Relaxed structures from a DFT study of the reaction Si-O + HBr → Si-Br + H-O of one molecule with one Si-O bond in organosilicate glass (SiCOH) with one methyl group to each Si (modelled as Si22C22O33H66)

They can include metastable forms, forms that only their symmetry keeps from distorting, and reference structures, such as a clean host or a free molecule. Many lattices were held, and may come from another functional. Learned potentials proposed many of the starting structures, and made any amorphous part.

A cell of the film with the gas or its products, at a minimum along the reaction's path (1 Br, 22 C, 67 H, 33 O and 22 Si atoms), relaxed in r2SCAN+rVV10:
145
Lattice="11.9226 0.101 -0.072 0.0994 11.7058 -0.0318 -0.0716 -0.0326 11.9666" pbc="T T T"
O 4.619 4.74 -0.04
O 2.223 3.67 0.061
O 6.107 0.181 0.275
O 0.806 1.446 0.275
Si 4.531 0.582 0.405
O 4.401 2.186 0.43
Si 3.709 3.634 0.726
Si 10.081 10.617 0.721
O 8.46 10.658 0.96
O 10.551 0.383 1.119
O 7.003 4.657 1.109
H 3.07 8.744 1.095
H 4.625 7.899 1.189
H 8.375 2.114 1.311
H 3.12 6.998 1.382
Si 7.296 11.668 1.449
Si 11.77 1.379 1.507
H 11.954 9.268 1.505
H 0.272 5.548 1.625
H 8.076 7.5 1.554
C 3.615 7.946 1.614
H 10.458 8.334 1.595
O 11.129 2.83 1.837
C 10.887 9.326 1.756
O 4.094 11.676 1.78
C 7.831 1.571 2.089
O 9.322 4.654 2.323
H 7.005 2.209 2.419
Si 7.801 5.209 2.405
C 3.673 3.958 2.536
C 7.772 7.047 2.502
C 0.098 5.316 2.681
H 6.759 7.392 2.729
O 6.45 10.921 2.673
H 1.366 11.361 2.741
Si 10.762 4.086 2.792
H 3.304 4.964 2.759
H 10.792 9.563 2.821
H 8.514 1.435 2.935
H 4.691 3.897 2.939
C 0.788 0.611 3.013
H 3.044 3.238 3.069
H 1.053 5.015 3.121
H 11.689 6.334 3.107
Si 4.874 11.187 3.131
H 1.575 1.304 3.329
H 8.433 7.423 3.291
Si 3.676 8.296 3.426
O 7.059 4.527 3.694
O 4.21 9.831 3.666
H 1.264 8.719 3.83
H 0.114 0.461 3.863
H 7.649 10.641 3.925
H 5.18 1.696 4.146
O 4.77 7.303 4.13
O 10.706 3.535 4.327
H 1.745 7.085 4.324
C 2.059 8.134 4.305
C 4.729 0.757 4.482
H 3.7 0.968 4.79
Br 8.736 10.566 4.902
H 11.574 7.54 5.189
Si 7.201 4.794 5.297
H 2.144 8.467 5.347
H 5.28 0.418 5.367
H 9.816 7.34 5.396
O 6.721 6.314 5.608
O 8.772 4.722 5.677
Si 5.333 7.152 5.654
H 6.122 9.47 5.732
Si 10.132 3.842 5.819
C 10.759 7.539 5.916
H 0.178 11.268 5.948
H 5.178 3.552 5.957
H 6.63 2.542 6.111
H 1.936 11.172 6.106
H 9.204 1.587 6.152
C 6.233 3.552 6.248
H 10.698 8.539 6.354
C 5.619 8.798 6.432
O 4.221 6.274 6.468
O 11.185 4.786 6.63
C 1.019 11.496 6.612
C 9.813 2.283 6.738
H 4.67 9.261 6.73
H 0.966 0.877 6.768
H 10.735 1.764 7.014
Si 11.008 6.289 7.242
H 6.29 3.795 7.315
H 6.264 8.706 7.311
H 3.754 1.201 7.564
H 9.272 2.511 7.663
H 2.239 4.315 7.883
O 0.987 9.017 7.951
H 3.863 3.653 8.147
Si 3.899 6.11 8.056
H 8.258 11.276 8.077
O 0.423 6.467 8.205
Si 0.825 10.609 8.214
H 4.812 11.559 8.168
O 9.721 6.286 8.251
C 3.182 4.464 8.418
C 4.199 0.782 8.473
O 2.899 7.308 8.504
H 4.959 1.487 8.828
Si 1.346 7.67 8.791
O 11.283 11.01 8.785
O 5.297 6.329 8.861
O 9.906 8.782 9.022
O 7.587 7.562 9.185
C 8.473 11.278 9.151
O 1.98 11.033 9.277
Si 9.188 7.353 9.352
H 5.149 9.468 9.385
H 8.47 0.614 9.508
H 6.13 3.704 9.531
H 2.98 4.38 9.491
Si 10.004 10.329 9.525
H 7.613 10.845 9.675
Si 2.921 0.479 9.765
H 11.098 2.881 9.79
H 0.13 4.268 9.775
Si 6.145 7.275 9.876
O 2.108 1.854 10.063
H 7.789 3.877 10.126
C 5.296 8.851 10.276
C 11.714 3.573 10.375
C 6.756 3.666 10.427
C 1.139 7.919 10.605
H 4.31 8.664 10.711
H 6.718 2.647 10.831
H 0.139 8.269 10.876
H 1.855 8.678 10.938
C 9.606 6.761 11.048
H 5.878 9.436 10.997
H 11.079 4.02 11.148
O 10.285 10.279 11.125
O 3.725 11.65 11.108
Si 1.205 2.583 11.206
O 6.403 6.419 11.24
H 10.686 6.634 11.165
H 1.349 6.993 11.154
H 9.13 5.799 11.261
Si 6.152 4.875 11.681
H 9.26 7.474 11.801

A cell of the film with the gas or its products, at a minimum along the reaction's path (1 Br, 22 C, 67 H, 33 O and 22 Si atoms), relaxed in r2SCAN+rVV10:
145
Lattice="11.9226 0.101 -0.072 0.0994 11.7058 -0.0318 -0.0716 -0.0326 11.9666" pbc="T T T"
O 0.822 1.597 0.241
Si 9.943 10.732 0.536
O 10.436 0.538 0.576
Si 3.927 3.667 0.569
O 4.506 2.16 0.814
H 7.653 7.363 0.779
O 8.332 10.875 0.783
O 7.185 4.193 0.88
H 0.301 5.648 1.098
Si 4.346 0.6 1.183
Si 11.516 1.567 1.216
O 5.912 11.63 1.332
O 10.809 3.026 1.379
H 11.796 9.485 1.544
H 6.137 7.049 1.649
H 4.295 9.237 1.57
H 8.134 2.149 1.665
C 7.228 6.962 1.703
H 3.055 7.982 1.682
H 2.588 9.688 1.659
H 10.252 8.658 1.801
C 10.739 9.64 1.79
Si 7.415 11.581 1.907
O 9.361 5.13 2.042
Si 7.742 5.227 2.005
H 3.589 5.644 1.998
C 3.336 8.983 2.035
C 3.893 4.603 2.149
C 0.223 5.365 2.152
Si 10.729 4.327 2.36
H 1.171 4.908 2.445
C 7.948 1.494 2.52
H 7.554 7.593 2.534
O 3.529 0.458 2.562
H 4.877 4.597 2.627
H 0.094 6.283 2.737
H 10.678 10.048 2.804
H 0.866 11.632 2.783
C 0.212 0.864 2.911
H 3.184 4.152 2.852
H 8.888 1.37 3.067
H 7.222 1.982 3.176
H 0.895 1.613 3.318
O 7.133 4.686 3.413
H 11.323 0.83 3.562
Br 7.552 10.146 3.661
O 10.721 3.783 3.897
Si 3.452 8.962 3.883
Si 3.843 0.326 4.169
O 4.754 8.032 4.247
H 1.044 8.787 4.316
H 1.827 7.199 4.445
O 5.392 0.714 4.518
O 3.656 10.476 4.515
H 6.146 11.703 4.499
H 3.05 2.569 4.562
C 1.938 8.264 4.674
H 11.254 7.476 4.918
Si 7.283 5.048 4.994
H 1.812 1.441 5.138
C 2.885 1.613 5.073
O 6.778 6.584 5.213
Si 10.181 4.027 5.413
O 8.864 4.983 5.37
H 9.135 1.798 5.633
Si 5.432 7.423 5.594
H 5.288 3.804 5.686
H 9.702 7.687 5.743
H 6.73 2.796 5.77
H 1.966 8.372 5.764
C 10.787 7.64 5.892
C 6.346 3.803 5.963
H 3.275 1.722 6.088
C 9.848 2.398 6.208
O 4.36 6.356 6.232
H 6.105 9.707 6.187
H 10.773 1.819 6.308
O 11.303 4.844 6.267
H 11.13 8.603 6.279
H 0.802 11.339 6.416
C 5.803 8.818 6.748
H 2.516 11.266 6.81
H 6.427 4.009 7.035
Si 11.16 6.263 7.065
H 9.436 2.543 7.213
C 1.53 11.502 7.22
H 4.897 9.084 7.307
H 2.491 4.138 7.422
H 1.409 0.856 7.525
H 6.597 8.581 7.459
H 4.118 3.46 7.643
H 8.788 11.094 7.625
Si 4.121 5.933 7.787
C 3.43 4.24 7.977
O 0.622 6.355 7.979
O 9.936 6.102 8.14
H 4.363 0.173 8.244
O 1.292 8.878 8.185
O 5.571 6.074 8.517
O 3.122 7.018 8.463
Si 1.14 10.424 8.646
C 8.723 11.062 8.718
Si 1.578 7.395 8.783
O 10.148 8.577 8.912
H 3.222 4.062 9.038
H 7.77 10.593 8.984
O 11.535 10.816 9.04
H 8.608 0.388 9.118
O 7.809 7.413 9.088
C 4.626 0.032 9.298
H 0.651 4.029 9.301
Si 9.412 7.159 9.258
H 6.735 2.671 9.413
H 11.566 2.682 9.378
Si 10.127 10.117 9.434
H 5.249 10.782 9.356
H 5.329 0.824 9.57
Si 6.449 6.755 9.698
H 4.881 8.626 9.931
O 2.147 10.666 9.909
C 0.201 3.335 10.018
O 2.443 1.561 10.216
Si 3.133 0.091 10.372
C 7.126 2.72 10.434
H 8.22 2.783 10.376
H 11.403 3.995 10.552
O 6.991 5.556 10.646
C 1.387 7.381 10.617
C 5.457 8.003 10.622
H 10.962 6.352 10.944
C 9.887 6.547 10.929
H 6.876 1.786 10.95
H 1.468 6.366 11.025
H 0.449 7.828 10.957
H 2.205 7.978 11.038
Si 1.447 2.514 11.086
O 10.039 10.027 11.052
H 9.373 5.614 11.169
H 6.079 8.654 11.245
Si 6.498 4.188 11.346
H 4.736 7.496 11.274
O 4.87 4.287 11.441
H 9.667 7.271 11.719
O 2.37 3.611 11.87
O 3.619 11.522 11.904

A cell of the film after the reaction (1 Br, 22 C, 67 H, 33 O and 22 Si atoms), relaxed in r2SCAN+rVV10:
145
Lattice="11.9226 0.101 -0.072 0.0994 11.7058 -0.0318 -0.0716 -0.0326 11.9666" pbc="T T T"
H 9.377 7.02 -0.061
O 2.518 3.562 -0.014
O 3.776 11.485 -0.022
Si 9.798 11.012 0.14
O 10.226 0.832 0.373
O 0.769 1.648 0.392
H 0.081 9.855 0.427
H 10.709 8.766 0.582
Si 4 3.582 0.656
C 11.015 9.794 0.801
O 4.595 2.075 0.879
H 7.501 7.495 0.937
O 8.368 10.88 0.908
O 7.262 4.277 0.954
Si 11.341 1.669 1.215
H 0.478 5.598 1.235
Si 4.384 0.52 1.256
O 10.756 3.172 1.438
O 5.917 11.514 1.502
H 4.232 9.168 1.61
H 7.961 2.197 1.687
H 3.02 7.885 1.73
H 2.514 9.581 1.698
H 6.019 7.015 1.78
C 7.114 7.025 1.844
H 11.113 9.883 1.888
Si 7.443 11.576 2.025
Si 7.751 5.322 2.103
H 3.646 5.527 2.127
C 3.279 8.895 2.075
O 9.375 5.311 2.16
C 3.942 4.481 2.256
C 0.262 5.429 2.294
Si 10.715 4.447 2.452
O 3.48 0.396 2.582
C 7.855 1.553 2.564
H 1.152 4.983 2.747
H 7.376 7.654 2.698
H 0.666 11.677 2.73
C 11.743 0.862 2.826
H 4.914 4.455 2.759
H 0.099 6.404 2.764
H 3.21 4.008 2.919
H 8.81 1.54 3.097
H 7.098 1.997 3.218
H 10.864 0.434 3.319
O 7.172 4.712 3.495
H 0.242 1.51 3.573
Br 7.7 10.231 3.831
Si 3.39 8.892 3.922
O 10.671 3.857 3.971
Si 3.743 0.265 4.197
O 4.709 7.992 4.305
H 0.986 8.682 4.348
H 2.837 2.477 4.504
H 1.792 7.11 4.528
O 3.568 10.413 4.541
O 5.275 0.675 4.598
H 6.051 11.686 4.584
C 1.887 8.184 4.724
C 2.707 1.531 5.042
H 11.14 7.443 5.032
H 1.644 1.296 5.065
Si 7.268 5.06 5.082
O 6.751 6.59 5.302
Si 10.151 4.045 5.5
O 8.835 5.004 5.515
H 9.126 1.796 5.657
H 5.258 3.799 5.708
Si 5.394 7.417 5.662
H 6.698 2.786 5.766
H 1.911 8.326 5.81
C 6.313 3.786 5.995
C 10.785 7.635 6.048
H 9.696 7.751 6.006
H 3.047 1.692 6.068
C 9.83 2.394 6.247
H 6.076 9.708 6.213
H 10.761 1.823 6.339
O 4.341 6.349 6.327
O 11.284 4.827 6.37
H 11.23 8.574 6.388
H 0.708 11.274 6.55
C 5.75 8.838 6.79
H 9.739 10.518 6.8
H 2.447 11.2 6.814
H 6.384 3.945 7.075
Si 11.196 6.237 7.185
H 9.412 2.516 7.253
H 4.836 9.127 7.324
C 1.494 11.434 7.298
H 6.527 8.605 7.521
H 1.39 0.788 7.606
H 2.559 4.099 7.554
H 4.193 3.433 7.743
H 8.231 10.296 7.696
C 9.222 10.762 7.734
H 8.984 0.14 7.804
Si 4.167 5.911 7.886
O 0.704 6.29 8.023
C 3.507 4.207 8.092
H 4.413 0.293 8.3
O 10.027 6.102 8.319
O 1.319 8.808 8.264
O 5.636 6.091 8.574
O 3.176 6.976 8.605
Si 1.216 10.351 8.746
Si 1.619 7.331 8.873
O 7.868 7.431 9.142
H 3.32 4.028 9.157
Si 10.136 10.173 9.215
O 10.238 8.549 9.252
O 11.662 10.738 9.292
C 4.694 0.214 9.357
H 6.859 2.902 9.415
H 0.734 3.955 9.351
Si 9.447 7.134 9.432
H 5.471 11.068 9.433
H 5.249 1.121 9.616
H 11.52 2.726 9.551
Si 6.465 6.854 9.744
H 4.975 8.814 9.812
O 2.328 10.564 9.917
C 0.245 3.354 10.124
O 2.366 1.46 10.331
Si 3.204 0.066 10.428
C 7.262 2.911 10.433
H 8.351 3.022 10.366
C 5.484 8.187 10.549
O 9.379 10.711 10.548
H 11.525 4.118 10.64
C 1.369 7.283 10.696
O 6.924 5.73 10.814
H 7.06 1.937 10.892
H 0.411 7.708 11
H 1.45 6.26 11.083
C 9.784 6.429 11.099
Si 1.447 2.481 11.202
H 9.436 5.396 11.167
H 4.71 7.744 11.186
H 2.158 7.884 11.163
H 6.113 8.828 11.177
H 10.861 6.426 11.286
Si 6.553 4.285 11.429
O 4.927 4.234 11.535

A cell of the film after the gas was taken out (22 C, 66 H, 33 O and 22 Si atoms), relaxed in r2SCAN+rVV10:
143
Lattice="11.9226 0.101 -0.072 0.0994 11.7058 -0.0318 -0.0716 -0.0326 11.9666" pbc="T T T"
O 2.208 3.636 0.106
O 0.767 1.412 0.229
O 6.154 0.217 0.388
Si 4.571 0.594 0.458
O 4.415 2.197 0.487
Si 3.702 3.637 0.755
Si 10.062 10.576 0.823
O 7.01 4.588 1.042
H 2.977 8.772 1.108
O 8.45 10.62 1.084
O 10.556 0.343 1.175
H 4.555 7.97 1.166
H 3.078 7.02 1.353
H 8.039 7.467 1.45
Si 11.771 1.369 1.492
H 8.412 2.03 1.548
H 0.254 5.558 1.568
C 3.548 7.977 1.601
Si 7.279 11.613 1.607
H 10.433 8.309 1.734
H 11.933 9.24 1.655
O 11.119 2.822 1.793
O 4.065 11.673 1.795
C 10.863 9.304 1.887
C 7.853 1.48 2.31
O 9.319 4.653 2.28
Si 7.787 5.182 2.334
C 7.729 7.02 2.398
C 3.675 4.007 2.556
C 0.097 5.312 2.624
H 6.71 7.358 2.609
H 7.045 2.132 2.659
Si 10.76 4.085 2.741
O 6.373 10.852 2.748
H 3.311 5.019 2.757
H 1.378 11.389 2.765
H 10.757 9.552 2.949
C 0.841 0.668 2.993
H 4.696 3.952 2.951
H 1.058 5.001 3.042
H 3.049 3.302 3.114
H 11.702 6.324 3.069
H 8.533 1.302 3.152
H 1.667 1.353 3.207
H 8.374 7.413 3.192
Si 4.815 11.167 3.164
Si 3.625 8.291 3.42
O 7.05 4.52 3.636
O 4.071 9.845 3.694
H 0.218 0.603 3.891
H 1.206 8.564 3.855
O 4.785 7.337 4.076
H 5.091 1.691 4.166
O 10.711 3.543 4.282
C 2.037 8.031 4.33
H 1.781 6.968 4.378
C 4.641 0.752 4.504
H 3.605 0.96 4.793
H 11.517 7.585 5.143
Si 7.194 4.8 5.235
H 5.178 0.425 5.401
H 9.765 7.337 5.362
H 2.121 8.396 5.362
O 6.742 6.329 5.536
O 8.762 4.714 5.623
Si 5.374 7.2 5.589
H 6.334 9.446 5.611
Si 10.131 3.855 5.769
H 5.15 3.602 5.902
C 10.706 7.565 5.875
H 9.232 1.588 6.087
H 6.578 2.562 6.059
H 0.142 11.395 6.08
C 6.205 3.581 6.193
H 1.899 11.247 6.192
H 10.625 8.563 6.317
C 5.744 8.852 6.319
O 4.254 6.365 6.433
H 4.823 9.404 6.539
O 11.169 4.813 6.58
C 9.82 2.29 6.688
C 1.003 11.576 6.731
H 0.985 0.951 6.926
H 10.743 1.787 6.985
Si 10.995 6.315 7.197
H 6.328 8.751 7.239
H 6.268 3.827 7.258
H 3.748 1.181 7.56
H 9.253 2.508 7.6
H 2.254 4.373 7.794
H 3.875 3.692 8.03
Si 3.918 6.157 8.011
O 0.985 9.053 7.973
O 0.427 6.496 8.13
O 9.725 6.308 8.225
H 8.306 11.312 8.189
H 4.837 11.557 8.151
C 3.201 4.499 8.329
Si 0.843 10.634 8.306
C 4.222 0.777 8.46
O 2.901 7.333 8.473
H 4.981 1.494 8.789
O 5.308 6.362 8.832
Si 1.345 7.678 8.766
O 11.325 11.01 8.942
O 9.925 8.785 9.063
O 7.605 7.569 9.199
O 2.035 11.016 9.343
C 8.516 11.294 9.264
H 3.002 4.381 9.4
Si 9.205 7.348 9.359
H 5.203 9.488 9.389
H 6.014 3.697 9.482
H 8.536 0.624 9.633
Si 10.028 10.31 9.632
H 11.165 2.881 9.714
Si 2.983 0.476 9.79
H 0.198 4.27 9.75
H 7.644 10.876 9.777
Si 6.155 7.28 9.873
H 7.696 3.873 10.01
O 2.166 1.851 10.082
C 11.76 3.566 10.328
C 5.319 8.861 10.279
C 6.677 3.652 10.35
C 1.137 7.858 10.588
H 6.663 2.631 10.747
H 4.319 8.688 10.688
H 0.14 8.194 10.88
H 1.855 8.603 10.947
C 9.632 6.708 11.034
H 5.892 9.432 11.018
H 11.097 4.002 11.084
H 10.707 6.529 11.12
H 1.354 6.912 11.099
O 3.823 11.67 11.117
Si 1.221 2.563 11.201
H 9.116 5.766 11.243
O 6.391 6.394 11.22
O 10.262 10.188 11.236
Si 6.123 4.847 11.641
H 9.342 7.425 11.808
O 4.521 4.706 11.924

A cell of the film with the gas or its products, at a minimum along the reaction's path (1 Br, 22 C, 67 H, 33 O and 22 Si atoms), relaxed in r2SCAN+rVV10:
145
Lattice="11.9226 0.101 -0.072 0.0994 11.7058 -0.0318 -0.0716 -0.0326 11.9666" pbc="T T T"
O 4.623 4.728 -0.036
O 2.223 3.668 0.058
O 6.099 0.168 0.267
O 0.805 1.446 0.286
Si 4.523 0.57 0.4
O 4.394 2.174 0.433
Si 3.707 3.625 0.726
Si 10.079 10.613 0.723
O 8.457 10.655 0.953
O 10.55 0.377 1.123
O 7.011 4.655 1.107
H 3.072 8.747 1.083
H 4.618 7.887 1.185
H 8.361 2.114 1.28
H 3.103 7 1.372
Si 7.291 11.665 1.44
Si 11.771 1.368 1.517
H 11.946 9.27 1.534
H 8.083 7.493 1.576
C 3.606 7.944 1.604
H 10.456 8.324 1.584
H 0.335 5.516 1.743
C 10.875 9.319 1.763
O 4.089 11.658 1.774
O 11.135 2.818 1.862
C 7.823 1.575 2.065
O 9.326 4.645 2.335
H 6.993 2.211 2.391
Si 7.802 5.196 2.412
C 3.662 3.951 2.535
C 7.769 7.034 2.518
H 6.752 7.376 2.735
O 6.453 10.925 2.672
H 1.385 11.349 2.725
Si 10.75 4.058 2.831
H 3.271 4.95 2.754
C 0.096 5.285 2.788
H 10.756 9.546 2.828
H 8.507 1.45 2.911
H 4.679 3.91 2.943
C 0.791 0.585 3.015
H 3.044 3.219 3.067
Si 4.874 11.179 3.126
H 11.655 6.303 3.191
H 1.021 4.986 3.289
H 8.419 7.408 3.317
H 1.565 1.283 3.351
Si 3.664 8.293 3.417
O 7.058 4.504 3.694
O 4.223 9.818 3.661
H 1.267 8.78 3.825
H 0.113 0.407 3.855
H 7.665 10.681 3.943
H 5.161 1.692 4.14
O 4.741 7.283 4.124
H 1.694 7.123 4.289
C 2.042 8.161 4.29
O 10.651 3.477 4.354
C 4.717 0.75 4.475
H 3.685 0.953 4.782
Br 8.75 10.656 4.921
H 11.587 7.621 5.225
Si 7.18 4.776 5.299
H 2.136 8.473 5.338
H 5.269 0.415 5.36
H 9.833 7.326 5.352
O 6.697 6.297 5.598
Si 5.311 7.139 5.645
O 8.745 4.707 5.702
H 6.155 9.436 5.711
Si 10.108 3.834 5.848
H 5.147 3.538 5.941
C 10.743 7.563 5.916
H 0.152 11.292 5.951
H 6.598 2.526 6.111
H 1.91 11.185 6.093
C 6.199 3.538 6.242
H 9.194 1.588 6.275
H 10.609 8.55 6.368
C 5.618 8.789 6.409
O 4.201 6.27 6.47
O 11.175 4.806 6.606
C 1 11.51 6.609
H 4.677 9.283 6.678
H 0.953 0.89 6.772
C 9.809 2.307 6.826
H 10.736 1.803 7.111
Si 10.999 6.303 7.231
H 6.247 3.783 7.308
H 6.241 8.692 7.304
H 3.751 1.206 7.564
H 9.278 2.571 7.748
H 2.214 4.323 7.895
O 0.98 9.023 7.936
Si 3.884 6.11 8.059
H 8.242 11.284 8.099
H 3.835 3.653 8.159
O 9.715 6.292 8.243
O 0.415 6.476 8.194
Si 0.815 10.614 8.206
H 4.811 11.567 8.172
C 3.159 4.469 8.428
C 4.193 0.788 8.474
O 2.89 7.315 8.505
H 4.948 1.496 8.834
Si 1.336 7.679 8.783
O 11.274 11.009 8.784
O 5.285 6.322 8.861
O 9.889 8.787 9.022
O 7.575 7.556 9.179
C 8.469 11.289 9.171
Si 9.176 7.354 9.348
O 1.973 11.033 9.267
H 5.137 9.457 9.379
H 8.478 0.626 9.521
H 6.142 3.705 9.526
H 2.959 4.39 9.501
Si 9.998 10.331 9.531
H 7.612 10.865 9.706
Si 2.912 0.478 9.762
H 11.077 2.869 9.821
H 0.11 4.254 9.775
Si 6.135 7.267 9.874
O 2.095 1.849 10.064
H 7.797 3.859 10.139
C 5.284 8.843 10.273
C 11.701 3.567 10.389
C 6.759 3.657 10.428
C 1.124 7.933 10.595
H 4.298 8.656 10.708
H 6.708 2.638 10.828
H 0.124 8.28 10.865
H 1.838 8.696 10.927
C 9.595 6.761 11.043
H 5.865 9.431 10.992
H 1.337 7.01 11.146
O 10.291 10.272 11.129
O 3.714 11.643 11.104
Si 1.199 2.579 11.211
H 11.078 4.024 11.165
O 6.398 6.411 11.236
H 10.676 6.645 11.165
H 9.127 5.794 11.253
Si 6.155 4.868 11.682
H 9.238 7.47 11.795

A cell of the film with the gas or its products, at a minimum along the reaction's path (1 Br, 22 C, 67 H, 33 O and 22 Si atoms), relaxed in r2SCAN+rVV10:
145
Lattice="11.9226 0.101 -0.072 0.0994 11.7058 -0.0318 -0.0716 -0.0326 11.9666" pbc="T T T"
O 2.522 3.74 -0.013
O 8.582 10.79 0.384
Si 10.211 10.817 0.389
O 6.156 11.737 0.413
O 10.575 0.65 0.662
Si 3.995 3.586 0.663
Si 4.533 0.42 0.838
O 0.945 1.84 0.858
O 4.332 2.016 0.924
O 7.285 4.223 1.018
H 0.254 5.572 1.095
H 7.415 7.325 1.086
Si 7.42 11.344 1.388
H 10.583 8.652 1.49
H 4.23 8.786 1.501
H 2.548 9.298 1.531
Si 11.476 1.635 1.58
H 2.933 7.575 1.613
H 8.325 1.85 1.688
O 10.675 3.042 1.733
H 0.083 9.591 1.711
C 10.91 9.681 1.666
C 3.253 8.57 1.947
H 3.976 5.596 2.075
C 7.141 6.918 2.064
C 4.06 4.518 2.246
Si 7.768 5.192 2.225
C 0.257 5.37 2.17
H 6.055 6.974 2.19
H 6.901 9.254 2.151
O 9.389 5.265 2.26
O 4.345 11.497 2.26
C 7.853 1.127 2.358
H 1.209 4.89 2.414
O 7.025 10.166 2.444
Si 10.741 4.432 2.582
H 0.219 6.333 2.691
H 10.591 9.96 2.676
H 7.005 1.627 2.836
H 4.998 4.33 2.778
H 3.239 4.224 2.907
H 7.603 7.517 2.858
H 8.566 0.871 3.149
C 11.77 0.874 3.236
H 0.653 11.644 3.24
H 2.313 1.697 3.269
H 10.822 0.495 3.63
O 7.238 4.485 3.593
Si 3.315 8.66 3.797
Si 4.013 11.645 3.833
H 0.22 1.51 4.022
C 2.98 1.508 4.115
H 3.726 2.309 4.137
O 10.825 4.042 4.157
H 0.919 8.331 4.17
O 4.684 7.901 4.286
O 3.338 10.247 4.281
H 1.814 6.829 4.485
C 1.836 7.917 4.606
H 2.415 1.547 5.047
Br 5.746 0.209 5.117
H 11.088 7.224 5.067
Si 7.269 4.932 5.165
O 6.707 6.456 5.246
H 9.175 1.783 5.51
Si 10.179 4.028 5.65
O 8.822 4.933 5.648
Si 5.398 7.343 5.643
H 1.818 8.139 5.678
H 5.274 3.656 5.821
H 9.613 7.588 5.975
H 1.111 11.307 5.972
H 6.759 2.74 6.101
C 10.703 7.509 6.051
H 6.539 9.426 6.086
C 9.848 2.303 6.202
C 6.309 3.735 6.166
H 10.769 1.716 6.282
H 11.107 8.492 6.307
O 4.333 6.337 6.376
H 2.749 11.38 6.628
O 11.222 4.753 6.667
C 5.916 8.759 6.688
C 1.694 11.54 6.869
H 5.053 9.342 7.031
H 1.446 0.893 7.144
H 9.374 2.31 7.19
H 6.304 4.042 7.216
Si 11.14 6.244 7.326
H 6.509 8.444 7.548
H 2.365 4.24 7.595
H 3.965 3.474 7.725
Si 4.091 5.936 7.938
H 8.514 11.294 7.87
O 1.384 8.917 7.965
C 3.329 4.273 8.115
O 0.662 6.405 8.102
H 4.061 0.98 8.176
Si 1.179 10.495 8.286
O 10.009 6.19 8.504
O 11.527 10.881 8.498
O 3.148 7.07 8.615
O 5.539 6.024 8.688
Si 1.606 7.531 8.796
O 10.002 8.763 8.9
C 8.757 11.338 8.937
H 5.121 11.482 9.02
O 7.747 7.431 9.136
C 4.369 0.648 9.172
H 8.817 0.68 9.239
H 3.148 4.068 9.176
Si 10.239 10.319 9.31
H 7.051 2.929 9.432
Si 9.351 7.361 9.416
H 7.89 10.977 9.502
H 4.968 1.452 9.615
O 2.08 10.807 9.609
H 0.287 4.016 9.749
Si 6.404 6.812 9.815
H 5.003 8.831 9.899
H 11.12 2.832 10.212
Si 2.924 0.268 10.251
O 2.011 1.599 10.436
C 7.399 2.911 10.47
H 8.487 3.044 10.465
C 11.847 3.575 10.558
C 1.315 7.756 10.6
C 5.437 8.147 10.636
H 0.397 8.305 10.826
H 7.181 1.921 10.887
O 6.935 5.714 10.888
O 10.631 10.322 10.89
H 2.147 8.337 11.014
H 1.29 6.787 11.112
H 11.32 4.285 11.202
C 9.698 7.057 11.199
H 4.61 7.728 11.219
H 6.071 8.737 11.308
H 10.76 7.18 11.425
Si 1.319 2.632 11.479
O 4.998 4.095 11.538
Si 6.62 4.238 11.472
H 9.402 6.044 11.484
O 3.546 11.464 11.684
H 9.138 7.754 11.83
